Relaxed structures: Cmcm TiSi2(010) on P-3m1 Ge2Sb2Te5(0001)

6 cells of TiSi2(010) on 5 of Ge2Sb2Te5(0001), with [001] along [1-100]; the film is strained by +3.1% and +0.4% in the plane and −0.6% along its normal. The learned potential PET-MAD placed the film on the substrate, for up to three pairs of terminations. DFT then relaxed up to 6 Å on each side of the interface, with the rest of the substrate held and the rest of the film rigid, and the same atoms of each slab alone.

The interface (20 Ge, 20 Sb, 48 Si, 50 Te and 24 Ti atoms), relaxed in r2SCAN+rVV10:
162
Lattice="0 7.3495 0 -10.6082 -3.6748 0 0 0 60.48" pbc="T T F"
Te -8.483 -2.448 7.546
Te -10.605 1.227 7.546
Te -6.362 1.227 7.546
Te -2.118 1.227 7.546
Te -4.24 4.902 7.546
Sb -10.603 -3.671 9.252
Sb -8.481 0.004 9.252
Sb -4.238 0.004 9.252
Sb -6.359 3.679 9.252
Sb -2.116 3.679 9.252
Te -10.606 -1.223 11.268
Te -6.363 -1.223 11.268
Te -8.485 2.452 11.268
Te -4.241 2.452 11.268
Te -2.12 6.127 11.268
Ge -8.486 -2.45 12.927
Ge -6.365 1.225 12.927
Ge -2.122 1.225 12.927
Ge -4.243 4.9 12.927
Ge 0 4.9 12.927
Te -8.486 0 14.646
Te -4.243 0 14.646
Te 0 0 14.646
Te -6.365 3.675 14.646
Te -2.122 3.675 14.646
Ge -6.365 -1.225 16.365
Ge -8.486 2.45 16.365
Ge -4.243 2.45 16.365
Ge 0 2.45 16.365
Ge -2.122 6.125 16.365
Te -8.486 -2.45 18.024
Te -6.365 1.225 18.024
Te -2.122 1.225 18.024
Te -4.243 4.9 18.024
Te 0 4.9 18.024
Sb -8.486 0 20.053
Sb -4.243 0 20.053
Sb 0 0 20.053
Sb -6.365 3.675 20.053
Sb -2.122 3.675 20.053
Te -6.365 -1.225 21.756
Te -8.486 2.45 21.756
Te -4.243 2.45 21.756
Te 0 2.45 21.756
Te -2.122 6.125 21.756
Te -8.486 -2.45 24.866
Te -6.365 1.225 24.866
Te -2.122 1.225 24.866
Te -4.243 4.9 24.866
Te 0 4.9 24.866
Sb -8.486 0 26.569
Sb -4.243 0 26.569
Sb 0 0 26.569
Sb -6.365 3.675 26.569
Sb -2.122 3.675 26.569
Te -6.365 -1.225 28.598
Te -8.486 2.45 28.598
Te -4.243 2.45 28.598
Te 0 2.45 28.598
Te -2.122 6.125 28.598
Ge -8.486 -2.45 30.258
Ge -6.365 1.225 30.258
Ge -2.122 1.225 30.258
Ge -4.243 4.9 30.258
Ge 0 4.9 30.258
Te -8.486 0 31.976
Te -4.243 0 31.976
Te 0 0 31.976
Te -6.365 3.675 31.976
Te -2.122 3.675 31.976
Ge -6.365 -1.225 33.695
Ge -8.486 2.45 33.695
Ge -4.243 2.45 33.695
Ge 0 2.45 33.695
Ge -2.122 6.125 33.695
Te -4.25 4.917 35.28
Te -8.55 -2.474 35.397
Te -10.564 1.204 35.395
Te -6.356 1.21 35.414
Te -2.158 1.217 35.406
Sb -8.449 0.127 37.341
Sb -4.24 0.119 37.25
Sb -0.035 0.13 37.33
Sb -6.341 3.797 37.414
Sb -2.147 3.798 37.418
Te -8.43 2.51 39.087
Te -4.238 2.474 39.052
Te -0.041 2.51 39.094
Te -6.262 -1.287 39.307
Te -2.211 6.067 39.302
Ti -4.242 -1.337 41.521
Ti -7.787 -1.337 41.667
Ti -7.796 2.345 41.743
Ti -0.691 2.342 41.741
Ti -0.699 6.012 41.672
Ti -4.243 2.35 41.751
Si -9.548 -3.172 42.111
Si -9.546 0.503 42.106
Si -6.011 0.518 42.067
Si -2.474 0.516 42.075
Si -6.01 4.163 42.073
Si -2.475 4.161 42.07
Si -5.994 -1.339 43.638
Si -2.495 6.008 43.641
Si -9.54 -1.341 43.713
Si -9.555 2.332 43.716
Si -6.011 2.336 43.71
Si -2.475 2.336 43.711
Ti -7.774 0.486 44.315
Ti -4.244 0.484 44.312
Ti -0.712 0.488 44.317
Ti -7.775 4.174 44.318
Ti -4.244 4.181 44.316
Ti -0.712 4.177 44.316
Si -9.549 -3.182 46.323
Si -7.776 -1.344 46.271
Si -4.244 -1.342 46.267
Si -9.548 0.493 46.322
Si -6.009 0.493 46.319
Si -2.479 0.492 46.319
Si -7.78 2.332 46.276
Si -4.244 2.332 46.276
Si -0.709 2.331 46.277
Si -6.009 4.168 46.321
Si -2.48 4.169 46.322
Si -0.711 6.007 46.271
Ti -9.548 -1.344 48.259
Ti -6.012 -1.344 48.259
Ti -9.548 2.33 48.259
Ti -6.012 2.33 48.259
Ti -2.476 2.33 48.259
Ti -2.476 6.005 48.259
Si -7.779 0.494 48.866
Si -4.243 0.494 48.866
Si -0.707 0.494 48.866
Si -7.779 4.169 48.866
Si -4.243 4.169 48.866
Si -0.707 4.169 48.866
Si -7.782 -1.345 50.45
Si -4.245 -1.345 50.45
Si -7.782 2.33 50.45
Si -4.245 2.33 50.45
Si -0.709 2.33 50.45
Si -0.709 6.005 50.45
Ti -9.552 -3.183 50.947
Ti -9.552 0.492 50.947
Ti -6.016 0.492 50.947
Ti -2.479 0.492 50.947
Ti -6.016 4.167 50.947
Ti -2.479 4.167 50.947
Si -9.553 -1.338 52.942
Si -6.017 -1.338 52.942
Si -9.553 2.337 52.942
Si -6.017 2.337 52.942
Si -2.481 2.337 52.942
Si -2.481 6.012 52.942
Si -7.786 0.491 52.964
Si -4.25 0.491 52.964
Si -0.714 0.491 52.964
Si -7.786 4.166 52.964
Si -4.25 4.166 52.964
Si -0.714 4.166 52.964

The strained slab of Cmcm TiSi2(010) alone (48 Si and 24 Ti atoms), relaxed in r2SCAN+rVV10:
72
Lattice="0 7.3495 0 -10.6082 -3.6748 0 0 0 25.6" pbc="T T F"
Ti -7.785 -1.348 7.187
Ti -4.249 -1.35 7.187
Ti -7.785 2.325 7.187
Ti -4.249 2.326 7.187
Ti -0.713 2.325 7.187
Ti -0.713 6.001 7.187
Si -9.552 -3.187 7.367
Si -9.554 0.488 7.364
Si -6.016 0.488 7.365
Si -2.482 0.488 7.366
Si -6.018 4.163 7.366
Si -2.48 4.163 7.365
Si -9.553 -1.349 9.081
Si -6.017 -1.35 9.081
Si -9.553 2.324 9.081
Si -6.017 2.325 9.081
Si -2.481 2.325 9.081
Si -2.481 5.999 9.081
Ti -7.785 0.487 9.727
Ti -4.249 0.487 9.727
Ti -0.713 0.487 9.727
Ti -7.785 4.162 9.727
Ti -4.249 4.162 9.727
Ti -0.713 4.162 9.727
Si -9.553 -3.187 11.738
Si -7.785 -1.35 11.685
Si -4.248 -1.349 11.685
Si -9.553 0.488 11.738
Si -6.017 0.488 11.738
Si -2.481 0.488 11.738
Si -7.785 2.325 11.685
Si -4.248 2.325 11.685
Si -0.712 2.325 11.685
Si -6.017 4.163 11.738
Si -2.481 4.163 11.738
Si -0.712 6 11.685
Ti -9.552 -1.35 13.672
Ti -6.016 -1.35 13.672
Ti -9.552 2.325 13.672
Ti -6.016 2.325 13.672
Ti -2.48 2.325 13.672
Ti -2.48 6 13.672
Si -7.784 0.488 14.279
Si -4.247 0.488 14.279
Si -0.711 0.488 14.279
Si -7.784 4.163 14.279
Si -4.247 4.163 14.279
Si -0.711 4.163 14.279
Si -7.786 -1.35 15.862
Si -4.25 -1.35 15.862
Si -7.786 2.324 15.862
Si -4.25 2.324 15.862
Si -0.713 2.324 15.862
Si -0.713 5.999 15.862
Ti -9.556 -3.188 16.36
Ti -9.556 0.486 16.36
Ti -6.02 0.487 16.36
Ti -2.484 0.486 16.36
Ti -6.02 4.161 16.36
Ti -2.484 4.161 16.36
Si -9.557 -1.344 18.354
Si -6.021 -1.344 18.354
Si -7.79 0.486 18.377
Si -4.255 0.486 18.377
Si -0.718 0.486 18.377
Si -9.557 2.331 18.354
Si -6.021 2.331 18.354
Si -2.485 2.331 18.354
Si -7.79 4.161 18.377
Si -4.255 4.161 18.377
Si -0.718 4.161 18.377
Si -2.485 6.006 18.354

The interface (20 Ge, 20 Sb, 48 Si, 50 Te and 24 Ti atoms), relaxed in r2SCAN+rVV10:
162
Lattice="0 7.3495 0 -10.6082 -3.6748 0 0 0 60.48" pbc="T T F"
Te -8.483 -2.448 7.467
Te -10.605 1.227 7.467
Te -6.362 1.227 7.467
Te -2.118 1.227 7.467
Te -4.24 4.902 7.467
Sb -10.603 -3.671 9.173
Sb -8.481 0.004 9.173
Sb -4.238 0.004 9.173
Sb -6.359 3.679 9.173
Sb -2.116 3.679 9.173
Te -10.606 -1.223 11.188
Te -6.363 -1.223 11.188
Te -8.485 2.452 11.188
Te -4.241 2.452 11.188
Te -2.12 6.127 11.188
Ge -8.486 -2.45 12.848
Ge -6.365 1.225 12.848
Ge -2.122 1.225 12.848
Ge -4.243 4.9 12.848
Ge 0 4.9 12.848
Te -8.486 0 14.567
Te -4.243 0 14.567
Te 0 0 14.567
Te -6.365 3.675 14.567
Te -2.122 3.675 14.567
Ge -6.365 -1.225 16.286
Ge -8.486 2.45 16.286
Ge -4.243 2.45 16.286
Ge 0 2.45 16.286
Ge -2.122 6.125 16.286
Te -8.486 -2.45 17.945
Te -6.365 1.225 17.945
Te -2.122 1.225 17.945
Te -4.243 4.9 17.945
Te 0 4.9 17.945
Sb -8.486 0 19.974
Sb -4.243 0 19.974
Sb 0 0 19.974
Sb -6.365 3.675 19.974
Sb -2.122 3.675 19.974
Te -6.365 -1.225 21.677
Te -8.486 2.45 21.677
Te -4.243 2.45 21.677
Te 0 2.45 21.677
Te -2.122 6.125 21.677
Te -8.486 -2.45 24.787
Te -6.365 1.225 24.787
Te -2.122 1.225 24.787
Te -4.243 4.9 24.787
Te 0 4.9 24.787
Sb -8.486 0 26.49
Sb -4.243 0 26.49
Sb 0 0 26.49
Sb -6.365 3.675 26.49
Sb -2.122 3.675 26.49
Te -6.365 -1.225 28.519
Te -8.486 2.45 28.519
Te -4.243 2.45 28.519
Te 0 2.45 28.519
Te -2.122 6.125 28.519
Ge -8.486 -2.45 30.179
Ge -6.365 1.225 30.179
Ge -2.122 1.225 30.179
Ge -4.243 4.9 30.179
Ge 0 4.9 30.179
Te -8.486 0 31.897
Te -4.243 0 31.897
Te 0 0 31.897
Te -6.365 3.675 31.897
Te -2.122 3.675 31.897
Ge -6.365 -1.225 33.616
Ge -8.486 2.45 33.616
Ge -4.243 2.45 33.616
Ge 0 2.45 33.616
Ge -2.122 6.125 33.616
Te -6.373 1.246 35.224
Te -2.122 1.242 35.226
Te -8.48 -2.451 35.326
Te -0.013 4.902 35.308
Te -4.244 4.893 35.358
Sb -6.271 3.72 37.209
Sb -8.524 0.018 37.309
Sb -4.245 0.123 37.331
Sb -10.573 3.67 37.309
Sb -2.234 3.693 37.262
Te -6.309 -1.204 38.952
Te -2.213 6.136 38.97
Te -10.514 -1.188 39.077
Te -8.589 2.496 39.132
Te -4.243 2.44 39.431
Si -7.856 0.61 41.539
Si -4.323 0.608 41.518
Si -0.787 0.612 41.549
Si -7.865 4.293 41.481
Si -4.318 4.309 41.478
Si -0.786 4.292 41.507
Ti -9.657 -1.218 41.919
Ti -6.11 -1.225 41.875
Ti -9.6 2.446 41.933
Ti -2.532 6.128 41.887
Ti -6.084 2.451 41.975
Ti -2.563 2.452 41.977
Si -9.628 -3.06 43.882
Si -7.857 -1.224 43.905
Si -4.325 -1.222 43.896
Si -9.628 0.615 43.887
Si -6.095 0.621 43.89
Si -2.548 0.62 43.891
Si -7.868 2.451 43.919
Si -4.321 2.45 43.912
Si -0.779 2.454 43.921
Si -6.096 4.285 43.886
Si -2.553 4.287 43.889
Si -0.794 6.125 43.914
Ti -7.863 0.608 45.906
Ti -4.326 0.605 45.902
Ti -0.787 0.611 45.907
Ti -7.862 4.296 45.905
Ti -4.324 4.299 45.899
Ti -0.787 4.295 45.909
Si -9.629 -1.222 46.487
Si -6.093 -1.222 46.487
Si -9.629 2.453 46.487
Si -6.093 2.453 46.487
Si -2.557 2.453 46.487
Si -2.557 6.127 46.487
Si -9.629 -3.06 48.029
Si -9.629 0.615 48.029
Si -6.093 0.615 48.029
Si -2.557 0.615 48.029
Si -6.093 4.29 48.029
Si -2.557 4.29 48.029
Ti -7.86 -1.222 48.601
Ti -4.324 -1.222 48.601
Ti -7.86 2.453 48.601
Ti -4.324 2.453 48.601
Ti -0.788 2.453 48.601
Ti -0.788 6.128 48.601
Si -9.627 -1.219 50.625
Si -6.09 -1.219 50.625
Si -7.862 0.619 50.584
Si -4.326 0.619 50.584
Si -0.79 0.619 50.584
Si -9.627 2.456 50.625
Si -6.09 2.456 50.625
Si -2.554 2.456 50.625
Si -7.862 4.293 50.584
Si -4.326 4.293 50.584
Si -0.79 4.293 50.584
Si -2.554 6.131 50.625
Ti -9.632 -3.061 52.567
Ti -9.632 0.613 52.567
Ti -6.096 0.613 52.567
Ti -2.56 0.613 52.567
Ti -6.096 4.288 52.567
Ti -2.56 4.288 52.567
Si -7.863 -1.226 53.106
Si -4.326 -1.226 53.106
Si -7.863 2.449 53.106
Si -4.326 2.449 53.106
Si -0.79 2.449 53.106
Si -0.79 6.124 53.106

The strained slab of Cmcm TiSi2(010) alone (48 Si and 24 Ti atoms), relaxed in r2SCAN+rVV10:
72
Lattice="0 7.3495 0 -10.6082 -3.6748 0 0 0 25.6" pbc="T T F"
Si -7.87 0.635 7.045
Si -4.334 0.635 7.045
Si -0.798 0.635 7.045
Si -7.87 4.309 7.045
Si -4.334 4.309 7.045
Si -0.798 4.309 7.045
Ti -9.638 -1.203 7.472
Ti -6.102 -1.203 7.472
Ti -9.638 2.472 7.472
Ti -6.102 2.472 7.472
Ti -2.566 2.472 7.472
Ti -2.566 6.147 7.472
Si -9.638 -3.04 9.428
Si -9.638 0.635 9.428
Si -6.102 0.635 9.428
Si -2.566 0.635 9.428
Si -6.102 4.31 9.428
Si -2.566 4.31 9.428
Si -7.87 -1.203 9.456
Si -4.334 -1.202 9.456
Si -7.87 2.472 9.456
Si -4.334 2.472 9.456
Si -0.798 2.472 9.456
Si -0.798 6.147 9.456
Ti -7.87 0.635 11.428
Ti -4.334 0.635 11.428
Ti -0.798 0.635 11.428
Ti -7.87 4.31 11.428
Ti -4.334 4.31 11.428
Ti -0.798 4.31 11.428
Si -9.638 -1.203 12.03
Si -6.102 -1.203 12.03
Si -9.638 2.472 12.03
Si -6.102 2.472 12.03
Si -2.566 2.472 12.03
Si -2.566 6.147 12.03
Si -9.638 -3.04 13.573
Si -9.638 0.635 13.573
Si -6.102 0.635 13.573
Si -2.566 0.635 13.573
Si -6.102 4.309 13.573
Si -2.566 4.309 13.573
Ti -7.869 -1.202 14.145
Ti -4.333 -1.202 14.145
Ti -7.869 2.473 14.145
Ti -4.333 2.473 14.145
Ti -0.797 2.473 14.145
Ti -0.797 6.147 14.145
Si -7.871 0.638 16.128
Si -4.335 0.638 16.128
Si -0.799 0.638 16.128
Si -7.871 4.313 16.128
Si -4.335 4.313 16.128
Si -0.799 4.313 16.128
Si -9.636 -1.199 16.169
Si -6.1 -1.199 16.169
Si -9.636 2.476 16.169
Si -6.1 2.476 16.169
Si -2.564 2.476 16.169
Si -2.564 6.15 16.169
Ti -9.641 -3.042 18.11
Ti -9.641 0.633 18.11
Ti -6.105 0.633 18.11
Ti -2.569 0.633 18.11
Ti -6.105 4.308 18.11
Ti -2.569 4.308 18.11
Si -7.872 -1.206 18.649
Si -4.336 -1.206 18.649
Si -7.872 2.469 18.649
Si -4.336 2.469 18.649
Si -0.8 2.469 18.649
Si -0.8 6.144 18.649

The interface (20 Ge, 20 Sb, 48 Si, 50 Te and 24 Ti atoms), relaxed in r2SCAN+rVV10:
162
Lattice="0 7.3495 0 -10.6082 -3.6748 0 0 0 60.48" pbc="T T F"
Te -8.483 -2.448 7.5
Te -10.605 1.227 7.5
Te -6.362 1.227 7.5
Te -2.118 1.227 7.5
Te -4.24 4.902 7.5
Sb -10.603 -3.671 9.206
Sb -8.481 0.004 9.206
Sb -4.238 0.004 9.206
Sb -6.359 3.679 9.206
Sb -2.116 3.679 9.206
Te -10.606 -1.223 11.222
Te -6.363 -1.223 11.222
Te -8.485 2.452 11.222
Te -4.241 2.452 11.222
Te -2.12 6.127 11.222
Ge -8.486 -2.45 12.882
Ge -6.365 1.225 12.882
Ge -2.122 1.225 12.882
Ge -4.243 4.9 12.882
Ge 0 4.9 12.882
Te -8.486 0 14.601
Te -4.243 0 14.601
Te 0 0 14.601
Te -6.365 3.675 14.601
Te -2.122 3.675 14.601
Ge -6.365 -1.225 16.319
Ge -8.486 2.45 16.319
Ge -4.243 2.45 16.319
Ge 0 2.45 16.319
Ge -2.122 6.125 16.319
Te -8.486 -2.45 17.979
Te -6.365 1.225 17.979
Te -2.122 1.225 17.979
Te -4.243 4.9 17.979
Te 0 4.9 17.979
Sb -8.486 0 20.008
Sb -4.243 0 20.008
Sb 0 0 20.008
Sb -6.365 3.675 20.008
Sb -2.122 3.675 20.008
Te -6.365 -1.225 21.711
Te -8.486 2.45 21.711
Te -4.243 2.45 21.711
Te 0 2.45 21.711
Te -2.122 6.125 21.711
Te -8.486 -2.45 24.821
Te -6.365 1.225 24.821
Te -2.122 1.225 24.821
Te -4.243 4.9 24.821
Te 0 4.9 24.821
Sb -8.486 0 26.524
Sb -4.243 0 26.524
Sb 0 0 26.524
Sb -6.365 3.675 26.524
Sb -2.122 3.675 26.524
Te -6.365 -1.225 28.553
Te -8.486 2.45 28.553
Te -4.243 2.45 28.553
Te 0 2.45 28.553
Te -2.122 6.125 28.553
Ge -8.486 -2.45 30.212
Ge -6.365 1.225 30.212
Ge -2.122 1.225 30.212
Ge -4.243 4.9 30.212
Ge 0 4.9 30.212
Te -8.486 0 31.931
Te -4.243 0 31.931
Te 0 0 31.931
Te -6.365 3.675 31.931
Te -2.122 3.675 31.931
Ge -6.365 -1.225 33.65
Ge -8.486 2.45 33.65
Ge -4.243 2.45 33.65
Ge 0 2.45 33.65
Ge -2.122 6.125 33.65
Te -8.492 -2.431 35.285
Te -6.367 1.237 35.313
Te -2.122 1.243 35.288
Te -4.26 4.919 35.3
Te -0.009 4.896 35.333
Sb -8.475 0.038 37.318
Sb -4.201 -0.004 37.328
Sb -10.604 3.658 37.324
Sb -6.406 3.663 37.33
Sb -2.157 3.697 37.314
Te -0.027 2.466 39.027
Te -6.329 -1.208 39.06
Te -8.508 2.484 39.108
Te -4.285 2.467 39.081
Te -2.103 6.151 39.095
Si -10.524 2.329 41.756
Si -6.891 2.327 41.803
Si -3.529 6.008 41.825
Si -10.481 -1.325 41.941
Si -7.062 -1.331 41.907
Si -8.748 0.458 41.902
Si -5.198 0.502 41.897
Si -1.641 0.555 41.898
Si -3.328 2.341 41.883
Si -8.752 4.243 41.894
Si -5.213 4.189 41.899
Si -1.654 4.153 41.904
Ti -8.723 2.351 43.809
Ti -1.693 6.024 43.825
Ti -5.239 -1.331 43.902
Ti -5.162 2.353 43.871
Ti -8.746 -1.328 44.001
Ti -1.646 2.353 43.973
Si -10.51 -3.169 44.408
Si -10.504 0.519 44.411
Si -6.964 0.517 44.419
Si -3.438 0.509 44.422
Si -6.967 4.18 44.417
Si -3.434 4.19 44.424
Si -10.51 -1.326 46.025
Si -6.957 -1.327 46.018
Si -10.505 2.349 45.997
Si -6.97 2.348 46.003
Si -3.445 2.348 46.015
Si -3.428 6.022 46.007
Ti -8.737 0.51 46.597
Ti -5.201 0.51 46.597
Ti -1.665 0.51 46.597
Ti -8.737 4.185 46.597
Ti -5.201 4.185 46.597
Ti -1.665 4.185 46.597
Si -10.505 -3.165 48.588
Si -8.738 -1.327 48.565
Si -5.202 -1.327 48.565
Si -10.505 0.51 48.588
Si -6.969 0.51 48.588
Si -3.433 0.51 48.588
Si -8.738 2.347 48.565
Si -5.202 2.347 48.565
Si -1.665 2.347 48.565
Si -6.969 4.185 48.588
Si -3.433 4.185 48.588
Si -1.665 6.022 48.565
Ti -10.505 -1.331 50.533
Ti -6.969 -1.331 50.533
Ti -10.505 2.344 50.533
Ti -6.969 2.344 50.533
Ti -3.433 2.344 50.533
Ti -3.433 6.018 50.533
Si -8.739 0.508 51.156
Si -5.202 0.508 51.156
Si -1.667 0.508 51.156
Si -8.739 4.183 51.156
Si -5.202 4.183 51.156
Si -1.667 4.183 51.156
Si -8.739 -1.327 52.867
Si -5.204 -1.327 52.867
Si -8.739 2.347 52.867
Si -5.204 2.347 52.867
Si -1.667 2.347 52.867
Si -1.667 6.022 52.867
Ti -10.508 -3.165 53.055
Ti -10.508 0.51 53.055
Ti -6.972 0.51 53.055
Ti -3.436 0.51 53.055
Ti -6.972 4.184 53.055
Ti -3.436 4.184 53.055

The strained slab of Cmcm TiSi2(010) alone (48 Si and 24 Ti atoms), relaxed in r2SCAN+rVV10:
72
Lattice="0 7.3495 0 -10.6082 -3.6748 0 0 0 25.6" pbc="T T F"
Si -10.507 -1.325 7.123
Si -6.971 -1.325 7.123
Si -10.507 2.349 7.123
Si -6.971 2.349 7.123
Si -3.435 2.349 7.123
Si -3.435 6.024 7.123
Si -8.739 0.513 7.174
Si -5.202 0.513 7.174
Si -1.666 0.513 7.174
Si -8.739 4.187 7.174
Si -5.202 4.187 7.174
Si -1.666 4.187 7.174
Ti -8.739 -1.325 9.22
Ti -5.203 -1.325 9.22
Ti -8.739 2.35 9.22
Ti -5.203 2.35 9.22
Ti -1.667 2.35 9.22
Ti -1.667 6.024 9.22
Si -10.507 -3.162 9.703
Si -10.507 0.512 9.703
Si -6.971 0.512 9.703
Si -3.435 0.512 9.703
Si -6.971 4.187 9.703
Si -3.435 4.187 9.703
Si -10.507 -1.325 11.312
Si -6.971 -1.325 11.312
Si -10.507 2.35 11.312
Si -6.971 2.35 11.312
Si -3.435 2.35 11.312
Si -3.435 6.025 11.312
Ti -8.739 0.513 11.922
Ti -5.203 0.513 11.922
Ti -1.667 0.513 11.922
Ti -8.739 4.187 11.922
Ti -5.203 4.187 11.922
Ti -1.667 4.187 11.922
Si -10.507 -3.162 13.913
Si -8.739 -1.325 13.89
Si -5.203 -1.325 13.89
Si -10.507 0.513 13.913
Si -6.971 0.513 13.913
Si -3.435 0.512 13.913
Si -8.739 2.35 13.89
Si -5.203 2.35 13.89
Si -1.667 2.35 13.89
Si -6.971 4.187 13.913
Si -3.435 4.187 13.913
Si -1.667 6.025 13.89
Ti -10.506 -1.328 15.858
Ti -6.97 -1.328 15.858
Ti -10.506 2.346 15.858
Ti -6.97 2.346 15.858
Ti -3.434 2.346 15.858
Ti -3.434 6.021 15.858
Si -8.74 0.511 16.481
Si -5.204 0.511 16.481
Si -1.668 0.511 16.481
Si -8.74 4.186 16.481
Si -5.204 4.186 16.481
Si -1.668 4.186 16.481
Si -8.741 -1.325 18.192
Si -5.205 -1.325 18.192
Si -8.741 2.35 18.192
Si -5.205 2.35 18.192
Si -1.669 2.35 18.192
Si -1.669 6.025 18.192
Ti -10.51 -3.163 18.38
Ti -10.51 0.512 18.38
Ti -6.974 0.512 18.38
Ti -3.438 0.512 18.38
Ti -6.974 4.187 18.38
Ti -3.438 4.187 18.38
